Relaxed structures from a DFT study of these cases:
- a Si dangling bond (backed by three C) with added H near the interface of SiO2 on 4H-SiC(1-100)
- a Si dangling bond (backed by three C) near the interface of SiO2 on 4H-SiC(1-100)

They can include metastable forms and reference structures, such as a clean host or a free molecule. Learned potentials proposed many of the starting structures, and made any amorphous part.

A periodic cell (C80H4O69Si112, charge +1, net moment 1 μB), relaxed in r2SCAN:
265
Lattice="12.3112 0 0 0 10.0772 0 -0.1149 0.7693 25.09" pbc="T T T"
Si 10.727 4.782 0.072
C 4.604 7.208 0.149
Si 7.604 5.164 0.167
Si 4.527 5.295 0.159
C 7.774 7.066 0.19
C 1.511 7.203 0.226
H 3.039 10.057 0.167
Si 1.494 5.315 0.274
C 10.739 7.34 0.372
C 6.07 4.593 1.04
Si 6.156 7.795 1.039
Si 6.087 2.707 1.123
Si 12.304 2.66 1.14
Si 3.032 2.807 1.113
C 9.171 4.557 1.054
C 12.264 4.59 1.076
Si 3.069 7.789 1.132
Si 9.165 2.691 1.218
C 3.03 4.699 1.167
Si 0.035 7.82 1.177
Si 9.158 7.835 1.209
C 3.043 9.658 1.191
C 6.164 9.676 1.15
C 9.172 9.703 1.2
C 12.248 9.683 1.202
Si 1.511 0.232 2.05
Si 4.591 0.227 2.02
C 1.529 2.126 2.021
C 4.55 2.124 1.995
Si 7.645 0.226 2.101
Si 10.725 0.215 2.103
C 7.62 2.117 2.064
C 10.742 2.109 2.053
C 6.153 7.141 2.836
Si 6.11 5.241 2.865
Si 9.198 5.246 2.874
Si 12.262 5.241 2.9
Si 3.043 5.277 2.934
C 9.208 7.142 2.932
C 12.291 7.138 2.921
C 3.057 7.165 2.91
Si 1.51 2.74 3.811
Si 4.571 2.736 3.794
Si 7.65 2.737 3.827
Si 10.741 2.732 3.825
C 1.494 4.628 3.802
C 4.584 4.626 3.79
C 7.657 4.624 3.767
C 10.728 4.621 3.783
Si 1.52 7.776 3.823
Si 4.606 7.779 3.78
Si 7.659 7.763 3.811
Si 10.75 7.765 3.829
C 1.503 9.665 3.818
C 4.596 9.667 3.799
C 7.663 9.651 3.845
C 10.736 9.651 3.85
Si 3.049 0.211 4.701
Si 6.121 0.213 4.713
Si 9.201 0.208 4.735
Si 12.281 0.212 4.724
C 3.041 2.109 4.689
C 6.112 2.108 4.684
C 9.2 2.107 4.704
C 12.279 2.11 4.698
Si 4.587 5.25 5.575
Si 7.663 5.25 5.571
Si 10.736 5.25 5.582
Si 1.497 5.251 5.597
C 1.509 7.145 5.596
C 4.599 7.146 5.562
C 7.667 7.141 5.579
C 10.746 7.14 5.593
C 6.122 4.614 6.448
Si 3.039 2.728 6.468
Si 6.122 2.727 6.459
Si 9.207 2.728 6.489
Si 12.273 2.729 6.482
C 3.045 4.619 6.476
C 9.204 4.617 6.466
C 12.264 4.619 6.481
Si 3.058 7.764 6.48
Si 6.132 7.767 6.472
Si 9.207 7.766 6.487
Si 12.279 7.765 6.499
C 3.046 9.653 6.475
C 6.128 9.654 6.478
C 9.21 9.654 6.499
C 12.278 9.653 6.492
C 4.585 2.099 7.322
C 7.662 2.101 7.348
C 1.493 2.1 7.352
C 10.747 2.108 7.39
Si 1.504 10.282 7.377
Si 4.587 10.28 7.358
Si 7.669 10.284 7.375
Si 10.748 10.286 7.398
Si 6.121 5.242 8.228
C 6.143 7.135 8.238
Si 3.049 5.241 8.275
Si 9.207 5.246 8.258
Si 12.259 5.244 8.277
C 3.059 7.135 8.263
C 9.209 7.139 8.26
C 12.271 7.137 8.28
Si 1.484 2.714 9.129
Si 4.59 2.721 9.081
Si 7.661 2.724 9.124
C 1.486 4.604 9.143
C 7.654 4.611 9.091
Si 4.62 7.748 9.143
C 4.595 9.632 9.121
C 7.678 9.65 9.144
Si 10.748 2.729 9.188
C 4.605 4.61 9.157
C 10.725 4.621 9.203
Si 1.51 7.759 9.154
Si 7.674 7.764 9.153
Si 10.728 7.764 9.184
C 1.499 9.645 9.154
C 10.754 9.653 9.175
C 3.049 2.062 9.912
C 6.107 2.085 9.959
C 9.194 2.094 10.022
Si 3.058 10.241 10.011
Si 6.127 10.278 10
C -0.018 2.111 10.108
Si -0.025 10.283 10.09
Si 9.214 10.288 10.053
Si 7.645 5.247 10.845
Si 1.481 5.246 10.918
C 1.515 7.137 10.932
C 4.664 7.126 10.928
C 7.68 7.146 10.937
Si 4.645 5.232 10.98
Si 10.716 5.269 11.019
C 10.709 7.162 10.991
Si 3.033 2.709 11.615
Si 6.064 2.687 11.717
C 3.032 4.598 11.744
Si 9.207 2.695 11.8
C 9.119 4.572 11.775
Si 3.109 7.707 11.776
Si -0.034 7.77 11.816
Si 6.174 7.811 11.839
C 3.073 9.579 11.792
C 6.137 9.685 11.767
C 9.219 9.704 11.842
Si -0.018 2.762 11.931
C 6.204 4.561 11.856
C -0.048 4.656 11.926
Si 9.174 7.827 11.88
C -0.02 9.634 11.888
C 4.512 2.099 12.592
C 7.6 2.125 12.635
C 1.609 2.057 12.651
C 10.732 2.093 12.723
Si 1.569 10.229 12.693
Si 4.59 10.285 12.656
Si 7.647 10.337 12.683
Si 10.76 10.296 12.801
O 8.693 4.958 13.146
O 3.281 6.934 13.229
O 12.222 7.102 13.316
Si 7.151 4.46 13.525
Si 2.988 5.341 13.455
O 6.388 7.502 13.47
O 8.977 7.571 13.514
Si 0.074 5.504 13.619
H 10.664 2.489 13.747
O 7.305 2.847 13.886
O 2.118 2.531 13.953
Si 3.763 2.777 14.131
H 4.624 9.824 14.059
O 1.559 5.256 14.196
O 1.738 9.719 14.224
O 7.61 9.726 14.2
O 4.001 4.406 14.331
Si 7.662 8.096 14.35
O 10.821 9.812 14.371
O 11.381 5.051 14.804
O 6.646 5.128 14.873
O 4.197 2.062 15.488
O 2.822 7.73 15.737
Si 1.78 8.982 15.659
O 7.672 7.818 15.95
O 0.26 8.482 15.94
Si 11.212 9.373 15.887
Si 11.339 4.641 16.368
Si 6.111 5.138 16.395
O 11.026 3.054 16.486
O 5.086 6.392 16.495
O 10.003 8.618 16.623
O 11.552 0.574 16.799
Si 3.992 7.508 16.848
O 2.286 10.074 16.762
Si 4.197 2.811 16.923
O 5.485 3.759 16.964
O 2.95 3.826 17.092
O 0.454 4.903 17.129
O 10.126 5.401 17.1
O 4.632 9.002 17.136
O 7.425 5.23 17.286
Si 8.555 8.3 17.262
Si 11.703 1.984 17.492
Si 3.584 10.126 17.743
O 0.926 2.407 17.78
Si 1.534 3.91 17.84
O 4.173 1.548 17.947
Si 8.806 5.479 18.027
O 7.901 9.594 18.045
O 3.227 7.085 18.224
O 8.7 7.089 18.366
O 11.011 2.013 18.955
O 8.893 4.311 19.179
O 3.171 9.566 19.216
O 1.818 4.354 19.37
Si 3.328 7.985 19.567
Si 8.035 10.127 19.594
O 7.915 1.71 19.819
O 9.535 9.639 19.969
O 4.805 7.727 20.16
Si 8.568 3.176 20.323
O 11.778 8.137 20.335
Si 11.294 2.113 20.547
O 2.133 7.553 20.545
O 6.978 9.265 20.525
Si 1.22 4.314 20.864
Si 10.789 9.302 20.902
O 0.213 3.055 20.989
O 9.92 2.753 21.123
O 0.396 5.702 21.109
Si 0.648 7.302 21.102
Si 6.086 8.006 21.083
O 11.582 10.696 21.126
O 6.912 6.606 21.224
O 7.73 4.069 21.438
O 2.454 4.115 21.933
Si 7.741 5.54 22.121
O 9.231 6.266 22.268
O 10.153 8.764 22.309
O 0.585 7.888 22.613
O 5.506 8.27 22.567
Si 9.421 7.623 23.107
O 2.942 8.965 23.086
Si 2.761 4.51 23.468
Si 1.424 8.802 23.635
Si 4.477 8.922 23.604
O 4.109 5.425 23.739
O 7.297 5.463 23.693
O 0.764 10.304 23.685
O 4.976 10.486 23.711
O 10.492 0.841 23.923
O 7.644 0.871 23.854
H 10.651 4.739 23.943
O 1.481 5.447 23.866
O 8.123 8.21 23.898
O 10.53 7.149 24.387
Si 6.166 1.123 24.541
Si 11.99 1.049 24.568
Si 9.056 1.201 24.604
O 2.859 3.275 24.559
O -0.087 2.668 24.747
O 5.964 2.735 24.732
O 9.054 2.822 24.803

A periodic cell (C80H4O69Si112, charge +2), relaxed in r2SCAN:
265
Lattice="12.3112 0 0 0 10.0772 0 -0.1149 0.7693 25.09" pbc="T T T"
Si 10.73 4.794 0.081
C 4.602 7.209 0.146
Si 7.601 5.166 0.163
Si 4.526 5.295 0.155
C 7.771 7.069 0.189
C 1.509 7.203 0.224
H 3.037 10.058 0.164
Si 1.498 5.314 0.271
C 10.736 7.328 0.396
C 6.069 4.595 1.04
Si 6.151 7.797 1.035
Si 6.085 2.71 1.119
Si 12.302 2.659 1.136
Si 3.032 2.808 1.108
C 9.171 4.561 1.053
C 12.268 4.592 1.08
Si 3.07 7.79 1.126
C 6.162 9.678 1.147
Si 9.165 2.694 1.213
C 3.031 4.7 1.167
Si 0.038 7.816 1.175
Si 9.15 7.84 1.208
C 3.042 9.658 1.188
C 9.171 9.71 1.196
C 12.242 9.685 1.198
Si 1.513 0.23 2.047
Si 4.59 0.229 2.016
C 1.527 2.126 2.018
C 4.549 2.125 1.994
Si 7.639 0.228 2.097
Si 10.721 0.217 2.101
C 7.62 2.12 2.06
C 10.741 2.111 2.051
C 6.151 7.143 2.834
Si 6.109 5.242 2.861
Si 9.198 5.244 2.872
Si 12.262 5.239 2.899
Si 3.043 5.278 2.931
C 9.211 7.142 2.933
C 12.288 7.137 2.927
C 3.057 7.166 2.908
Si 1.508 2.739 3.809
Si 4.569 2.737 3.79
Si 7.649 2.738 3.823
Si 10.74 2.731 3.824
C 1.494 4.628 3.802
C 4.583 4.628 3.79
C 7.656 4.626 3.767
C 10.727 4.621 3.782
Si 1.525 7.781 3.82
Si 4.604 7.781 3.776
Si 7.652 7.768 3.806
Si 10.749 7.768 3.83
C 1.503 9.666 3.818
C 4.594 9.669 3.797
C 7.661 9.653 3.843
C 10.735 9.653 3.849
Si 3.049 0.213 4.698
Si 6.119 0.216 4.709
Si 9.198 0.21 4.732
Si 12.281 0.213 4.722
C 3.04 2.11 4.688
C 6.11 2.11 4.683
C 9.198 2.108 4.703
C 12.278 2.11 4.698
Si 10.735 5.25 5.579
Si 1.497 5.251 5.595
Si 4.586 5.252 5.572
Si 7.662 5.25 5.566
C 1.508 7.145 5.595
C 4.598 7.148 5.561
C 7.668 7.142 5.575
C 10.746 7.14 5.594
C 6.121 4.616 6.449
Si 3.038 2.73 6.465
Si 6.122 2.729 6.455
Si 9.206 2.729 6.485
Si 12.273 2.73 6.478
C 3.045 4.62 6.476
C 9.203 4.618 6.465
C 12.263 4.619 6.481
Si 3.059 7.767 6.477
Si 6.13 7.771 6.468
Si 9.205 7.768 6.484
Si 12.278 7.767 6.497
C 3.046 9.655 6.475
C 6.128 9.657 6.477
C 9.21 9.655 6.498
C 12.278 9.653 6.492
C 4.584 2.101 7.323
C 7.662 2.102 7.348
C 1.493 2.101 7.351
C 10.747 2.108 7.389
Si 1.504 10.283 7.375
Si 4.586 10.283 7.357
Si 7.668 10.286 7.372
Si 10.748 10.286 7.396
Si 6.121 5.246 8.225
C 6.145 7.137 8.235
Si 3.049 5.243 8.271
Si 9.206 5.249 8.253
Si 12.26 5.246 8.272
C 3.06 7.137 8.262
C 9.209 7.14 8.258
C 12.271 7.137 8.279
Si 1.484 2.715 9.125
Si 4.588 2.725 9.079
Si 7.662 2.726 9.12
C 1.485 4.604 9.143
C 7.655 4.613 9.094
Si 4.621 7.752 9.142
C 4.596 9.635 9.122
C 7.68 9.653 9.145
Si 10.752 2.729 9.181
C 4.606 4.613 9.158
C 10.723 4.619 9.204
Si 1.51 7.76 9.155
Si 7.674 7.768 9.151
Si 10.728 7.765 9.182
C 1.5 9.646 9.154
C 10.755 9.653 9.175
C 3.049 2.063 9.915
C 6.109 2.087 9.96
C 9.195 2.094 10.022
Si 3.058 10.244 10.013
Si 6.128 10.28 10.002
C -0.018 2.109 10.109
Si -0.024 10.281 10.091
Si 9.217 10.286 10.053
Si 7.644 5.255 10.842
Si 1.481 5.248 10.917
C 1.515 7.137 10.932
C 4.666 7.131 10.928
C 7.68 7.149 10.935
Si 4.641 5.238 10.979
Si 10.722 5.268 11.013
C 10.708 7.158 10.988
Si 3.034 2.716 11.615
Si 6.058 2.695 11.71
C 3.031 4.601 11.746
Si 9.22 2.693 11.79
C 9.11 4.57 11.788
Si 3.107 7.71 11.779
Si -0.035 7.767 11.82
Si 6.176 7.814 11.844
C 3.076 9.582 11.793
C 6.14 9.692 11.771
C 9.222 9.702 11.844
Si -0.018 2.762 11.925
C 6.206 4.564 11.86
C -0.05 4.652 11.928
Si 9.175 7.825 11.883
C -0.019 9.63 11.888
C 4.513 2.103 12.595
C 1.614 2.052 12.662
C 7.598 2.125 12.65
C 10.731 2.085 12.728
Si 1.567 10.221 12.704
Si 4.59 10.288 12.663
Si 7.655 10.329 12.695
Si 10.764 10.287 12.811
O 8.702 4.947 13.152
O 3.283 6.937 13.229
O 12.218 7.098 13.316
Si 7.146 4.474 13.529
Si 2.987 5.347 13.46
O 6.392 7.497 13.47
O 8.976 7.56 13.512
Si 0.07 5.502 13.628
H 10.664 2.487 13.75
O 7.334 2.848 13.875
O 2.117 2.526 13.954
Si 3.763 2.782 14.14
H 4.626 9.829 14.066
O 1.558 5.254 14.194
O 1.741 9.707 14.226
O 7.616 9.717 14.205
O 4.001 4.409 14.329
Si 7.665 8.086 14.359
O 10.823 9.803 14.374
O 11.376 5.045 14.803
O 6.64 5.118 14.88
O 4.207 2.063 15.488
O 2.823 7.721 15.739
Si 1.781 8.973 15.668
O 0.259 8.474 15.94
Si 11.213 9.366 15.896
O 7.674 7.807 15.954
Si 11.339 4.637 16.373
Si 6.112 5.134 16.411
O 11.025 3.05 16.484
O 5.088 6.387 16.498
O 9.999 8.614 16.623
O 11.555 0.571 16.797
O 2.287 10.069 16.764
Si 4.2 2.805 16.932
Si 3.992 7.501 16.855
O 5.489 3.753 16.972
O 2.951 3.821 17.087
O 0.459 4.9 17.12
O 10.13 5.401 17.105
O 4.631 8.996 17.138
O 7.434 5.225 17.284
Si 8.554 8.296 17.271
Si 11.704 1.982 17.494
Si 3.584 10.119 17.749
O 0.927 2.404 17.777
Si 1.535 3.907 17.839
O 4.173 1.541 17.949
Si 8.811 5.476 18.035
O 7.896 9.591 18.044
O 3.226 7.078 18.229
O 8.7 7.085 18.373
O 11.01 2.011 18.954
O 8.895 4.309 19.184
O 3.169 9.559 19.22
O 1.818 4.354 19.367
Si 3.327 7.978 19.573
Si 8.033 10.127 19.593
O 7.915 1.708 19.819
O 9.536 9.638 19.96
O 4.805 7.722 20.164
Si 8.57 3.172 20.327
O 11.776 8.131 20.334
Si 11.295 2.111 20.546
O 6.98 9.264 20.526
O 2.132 7.548 20.551
Si 1.219 4.311 20.86
Si 10.79 9.302 20.893
O 0.215 3.051 20.988
O 9.922 2.747 21.126
O 0.393 5.697 21.11
Si 0.645 7.296 21.101
Si 6.088 8.005 21.081
O 11.585 10.693 21.124
O 6.92 6.608 21.226
O 7.734 4.066 21.443
O 2.454 4.114 21.93
Si 7.74 5.538 22.121
O 9.232 6.265 22.284
O 10.147 8.77 22.303
O 0.578 7.883 22.614
O 5.511 8.269 22.568
Si 9.409 7.635 23.098
O 2.941 8.961 23.084
Si 2.761 4.507 23.462
Si 1.422 8.8 23.627
Si 4.477 8.922 23.597
O 4.108 5.424 23.739
O 7.292 5.464 23.694
O 0.764 10.303 23.685
O 4.971 10.487 23.709
O 10.489 0.837 23.92
O 7.641 0.876 23.851
H 10.658 4.774 23.935
O 1.481 5.445 23.866
O 8.122 8.223 23.904
O 10.535 7.182 24.396
Si 6.161 1.126 24.534
Si 11.988 1.05 24.558
Si 9.054 1.206 24.594
O 2.858 3.275 24.558
O -0.093 2.669 24.744
O 5.961 2.738 24.73
O 9.06 2.827 24.798

A periodic cell (C80H4O69Si112, charge +2), relaxed in r2SCAN:
265
Lattice="12.3112 0 0 0 10.0772 0 -0.1149 0.7693 25.09" pbc="T T T"
C 4.629 7.194 0.146
Si 7.625 5.147 0.16
Si 4.535 5.278 0.158
C 7.803 7.057 0.159
C 1.496 7.187 0.231
H 3.047 10.038 0.166
Si 10.749 5.122 0.327
Si 1.489 5.296 0.299
C 10.745 7.02 0.335
C 6.084 4.582 1.048
Si 6.103 2.695 1.13
Si 12.302 2.656 1.148
Si 3.035 2.79 1.109
C 9.158 4.543 1.123
Si 3.065 7.773 1.129
Si 6.163 7.79 1.072
Si 9.189 2.696 1.221
C -0.003 4.546 1.167
C 3.044 4.684 1.18
Si 9.219 7.795 1.22
Si 12.298 7.783 1.186
C 3.055 9.64 1.19
C 6.183 9.662 1.152
C 9.205 9.665 1.171
C 12.242 9.651 1.184
Si 1.508 0.206 2.037
Si 4.599 0.214 2.019
C 1.537 2.098 2.026
C 4.56 2.11 2
Si 7.67 0.203 2.091
Si 10.736 0.201 2.096
C 7.641 2.093 2.067
C 10.752 2.092 2.069
Si 6.116 5.223 2.868
Si 9.185 5.217 2.908
Si 12.287 5.21 2.94
Si 3.051 5.259 2.94
C 3.062 7.148 2.915
C 6.16 7.125 2.853
C 9.214 7.116 2.938
C 12.287 7.11 2.935
Si 1.519 2.717 3.811
Si 4.577 2.719 3.794
Si 7.658 2.715 3.828
Si 10.747 2.713 3.832
C 1.517 4.607 3.837
C 4.593 4.61 3.803
C 7.651 4.604 3.799
C 10.733 4.602 3.813
Si 10.757 7.748 3.845
Si 1.52 7.759 3.825
Si 4.605 7.765 3.789
Si 7.666 7.751 3.823
C 1.508 9.646 3.817
C 7.678 9.634 3.845
C 4.605 9.651 3.801
C 10.743 9.632 3.851
Si 3.053 0.196 4.7
Si 6.128 0.2 4.712
Si 9.21 0.195 4.739
Si 12.287 0.196 4.726
C 3.051 2.091 4.698
C 6.118 2.091 4.692
C 9.207 2.09 4.717
C 12.288 2.092 4.709
Si 1.508 5.236 5.613
Si 4.593 5.237 5.582
Si 7.663 5.235 5.585
Si 10.739 5.235 5.595
C 1.515 7.13 5.605
C 4.604 7.134 5.572
C 7.674 7.127 5.59
C 10.749 7.125 5.61
Si 3.045 2.716 6.471
Si 6.128 2.715 6.462
Si 9.212 2.716 6.493
Si 12.28 2.717 6.484
C 3.056 4.606 6.494
C 6.125 4.602 6.468
C 9.208 4.604 6.484
C 12.272 4.606 6.498
Si -0.027 7.753 6.508
Si 3.061 7.753 6.486
Si 6.135 7.757 6.479
Si 9.211 7.755 6.498
C -0.026 9.64 6.498
C 3.052 9.641 6.479
C 6.137 9.643 6.482
C 9.217 9.642 6.506
C 4.592 2.088 7.334
C 1.501 2.089 7.361
C 7.668 2.09 7.358
C 10.754 2.097 7.399
Si 1.51 10.272 7.382
Si 4.591 10.27 7.362
Si 7.674 10.275 7.38
Si 10.754 10.275 7.404
Si 6.125 5.236 8.238
C 6.148 7.127 8.247
Si 3.055 5.234 8.283
Si 9.21 5.24 8.266
Si 12.265 5.237 8.284
C -0.035 7.127 8.29
C 3.065 7.127 8.271
C 9.213 7.13 8.272
Si 1.49 2.708 9.132
Si 4.593 2.716 9.087
Si 7.666 2.719 9.127
C 7.659 4.605 9.108
C 4.6 9.626 9.128
Si 10.757 2.722 9.187
C 1.492 4.596 9.155
C 4.611 4.604 9.173
C 10.729 4.611 9.217
Si 4.623 7.742 9.151
Si 1.515 7.752 9.163
Si 7.678 7.759 9.16
Si 10.733 7.756 9.193
C 1.505 9.638 9.16
C 7.684 9.644 9.151
C 10.76 9.644 9.182
C 3.055 2.056 9.925
C 6.114 2.08 9.97
C 9.2 2.086 10.029
Si 3.061 10.236 10.022
Si 6.131 10.273 10.008
C -0.012 2.103 10.117
Si -0.02 10.275 10.098
Si 9.221 10.278 10.059
Si 1.484 5.245 10.926
Si 7.648 5.251 10.853
C 1.519 7.134 10.938
C 4.667 7.126 10.937
C 7.682 7.143 10.942
Si 4.645 5.233 10.99
Si 10.725 5.265 11.023
C 10.712 7.153 10.998
Si 3.038 2.714 11.623
Si 6.06 2.692 11.717
Si 9.224 2.691 11.793
C 3.035 4.598 11.756
C 9.114 4.566 11.797
Si 3.108 7.706 11.79
Si -0.03 7.766 11.824
Si 6.176 7.809 11.846
C 3.077 9.579 11.802
C 6.141 9.687 11.775
C 9.225 9.698 11.848
Si -0.015 2.762 11.931
C 6.211 4.558 11.87
C -0.045 4.651 11.937
Si 9.176 7.82 11.889
C -0.018 9.629 11.89
C 4.517 2.099 12.603
C 1.62 2.049 12.673
C 7.603 2.12 12.66
C 10.735 2.084 12.732
Si 1.564 10.217 12.713
Si 4.592 10.284 12.673
Si 7.656 10.323 12.7
Si 10.765 10.287 12.815
O 8.707 4.94 13.162
O 3.282 6.936 13.24
O 12.237 7.106 13.322
Si 7.152 4.47 13.54
Si 2.989 5.346 13.471
O 6.385 7.488 13.467
O 8.972 7.554 13.515
Si 0.075 5.509 13.635
H 10.668 2.483 13.755
O 7.34 2.841 13.881
O 2.122 2.518 13.961
Si 3.768 2.783 14.149
H 4.627 9.827 14.076
O 1.56 5.245 14.203
O 1.725 9.701 14.232
O 7.613 9.709 14.206
O 4.007 4.409 14.332
Si 7.656 8.077 14.357
O 10.821 9.818 14.376
O 11.366 5.081 14.801
O 6.643 5.115 14.886
O 4.211 2.075 15.5
Si 1.756 8.984 15.685
O 2.789 7.727 15.755
O 7.645 7.789 15.942
Si 11.184 9.398 15.911
O 0.23 8.503 15.966
Si 11.325 4.676 16.372
Si 6.104 5.157 16.415
O 11.012 3.088 16.451
O 5.071 6.404 16.473
O 9.946 8.661 16.604
O 11.514 0.607 16.809
O 2.272 10.091 16.761
Si 4.194 2.832 16.94
Si 3.98 7.518 16.853
O 5.486 3.775 16.978
O 2.951 3.856 17.083
O 0.447 4.93 17.121
O 10.118 5.454 17.091
O 4.614 9.019 17.115
O 7.42 5.264 17.292
Si 8.501 8.337 17.252
Si 11.693 2.031 17.473
O 0.931 2.424 17.714
Si 3.575 10.143 17.74
Si 1.527 3.928 17.828
O 4.161 1.565 17.951
Si 8.803 5.529 18.03
O 7.763 9.629 17.954
O 3.241 7.093 18.238
O 8.676 7.139 18.365
O 11.024 2.146 18.933
O 8.907 4.362 19.17
O 3.165 9.587 19.209
O 1.799 4.346 19.364
Si 8.017 10.2 19.484
Si 3.322 8.009 19.574
O 9.593 9.786 19.601
O 7.891 1.778 19.771
O 4.807 7.776 20.165
Si 8.565 3.23 20.312
O 11.694 8.147 20.338
Si 11.282 2.158 20.531
O 2.088 7.597 20.509
O 7.023 9.309 20.47
Si 10.682 9.375 20.713
Si 1.201 4.336 20.861
O 0.202 3.076 21.019
O 11.544 10.712 21.039
O 9.902 2.771 21.113
O 0.379 5.729 21.078
Si 0.603 7.334 21.073
Si 6.116 8.065 21.053
O 6.941 6.671 21.227
O 7.772 4.153 21.434
O 2.441 4.143 21.929
O 9.687 8.975 21.929
Si 7.789 5.621 22.133
O 9.236 6.404 22.345
O 5.532 8.34 22.54
O 0.584 7.902 22.587
Si 9.37 7.875 23.015
O 2.947 8.943 23.105
Si 2.748 4.507 23.468
Si 1.413 8.795 23.624
Si 4.489 8.93 23.593
O 4.099 5.421 23.744
O 7.304 5.461 23.694
O 0.787 10.312 23.684
O 4.963 10.499 23.736
O 7.652 0.895 23.851
O 10.504 0.871 23.882
O 1.466 5.425 23.896
O 8.022 8.253 23.915
H 10.698 5.482 24.006
O 10.605 8.146 24.063
Si 11.995 1.049 24.547
Si 6.175 1.124 24.538
Si 9.078 1.215 24.579
O 2.865 3.266 24.559
O 5.968 2.732 24.742
O -0.089 2.667 24.759
O 9.084 2.834 24.808
